Relaxed structures: I41/a ZrGeO4(001) on Fm-3m SrTe(100)

1 cell of ZrGeO4(001) on 1 of SrTe(100), with [010] along [011]; the film is strained by −3.0% and −3.0% in the plane and +2.8% along its normal. The learned potential PET-MAD placed the film on the substrate, for up to three pairs of terminations. DFT then relaxed up to 6 Å on each side of the interface, with the rest of the substrate held and the rest of the film rigid, and the same atoms of each slab alone.

The interface (7 Ge, 28 O, 6 Sr, 6 Te and 7 Zr atoms), relaxed in r2SCAN+rVV10:
54
Lattice="4.723 0 0 0 4.723 0 0 0 50.4" pbc="T T F"
Te 0.004 0.004 6.647
Sr 2.368 2.364 6.774
Sr 0.007 0.004 9.989
Te 2.365 2.365 10.032
Te 0 0 13.339
Sr 2.361 2.361 13.339
Sr 0 0 16.679
Te 2.361 2.361 16.679
Sr 2.365 2.357 19.991
Te 0.003 4.718 20.017
Te 2.368 2.352 23.285
Sr 0.007 4.713 23.392
O 0.889 1.1 25.674
O 3.854 3.594 25.675
Zr 2.371 2.347 26.474
Ge 0.01 4.708 26.691
O 3.439 0.894 27.449
O 1.304 3.8 27.45
O 1.219 1.461 28.375
O 3.523 3.233 28.376
Ge 0.01 2.347 29.274
Zr 2.372 4.709 29.285
O 3.898 1.102 30.175
O 0.845 3.592 30.175
O 1.556 1.084 31.1
O 3.186 3.611 31.103
Ge 2.372 2.346 31.995
Zr 0.011 4.707 31.995
O 3.632 1.529 32.888
O 1.104 3.157 32.886
O 1.106 0.796 33.815
O 3.631 3.889 33.812
Zr 0.009 2.347 34.707
Ge 2.372 4.707 34.708
O 3.186 1.249 35.599
O 1.556 3.445 35.601
O 0.825 1.249 36.528
O 3.918 3.446 36.526
Zr 2.372 2.346 37.42
Ge 0.01 4.708 37.42
O 3.466 0.796 38.312
O 1.271 3.89 38.314
O 1.27 1.52 39.247
O 3.469 3.166 39.247
Ge 0.009 2.343 40.136
Zr 2.369 4.705 40.133
O 3.903 1.066 40.991
O 0.834 3.624 40.989
O 1.51 1.149 42.015
O 3.228 3.541 42.017
Zr 0.007 4.705 42.77
Ge 2.369 2.344 43
O 3.57 1.322 43.78
O 1.168 3.367 43.78

The strained slab of I41/a ZrGeO4(001) alone (7 Ge, 28 O and 7 Zr atoms), relaxed in r2SCAN+rVV10:
42
Lattice="4.723 0 0 0 4.723 0 0 0 32" pbc="T T F"
O 1.032 1.187 6.922
O 3.721 3.502 6.923
Ge 0.015 4.706 7.7
Zr 2.376 2.345 7.924
O 3.546 0.843 8.69
O 1.207 3.846 8.689
O 1.295 1.516 9.71
O 3.458 3.173 9.711
Ge 0.015 2.345 10.564
Zr 2.377 4.707 10.572
O 3.914 1.087 11.458
O 0.839 3.604 11.457
O 1.561 1.083 12.393
O 3.192 3.609 12.396
Ge 2.377 2.345 13.288
Zr 0.016 4.706 13.288
O 3.638 1.527 14.181
O 1.109 3.155 14.18
O 1.111 0.794 15.108
O 3.636 3.888 15.105
Zr 0.015 2.345 16
Ge 2.377 4.706 16.001
O 3.191 1.247 16.892
O 1.562 3.443 16.894
O 0.83 1.248 17.821
O 3.923 3.444 17.819
Zr 2.377 2.344 18.713
Ge 0.015 4.706 18.713
O 3.471 0.794 19.605
O 1.276 3.889 19.607
O 1.275 1.518 20.54
O 3.474 3.164 20.541
Ge 0.014 2.342 21.429
Zr 2.374 4.704 21.426
O 3.908 1.065 22.284
O 0.839 3.622 22.282
O 1.515 1.147 23.308
O 3.233 3.539 23.31
Zr 0.013 4.703 24.063
Ge 2.374 2.342 24.293
O 3.575 1.321 25.073
O 1.173 3.365 25.073
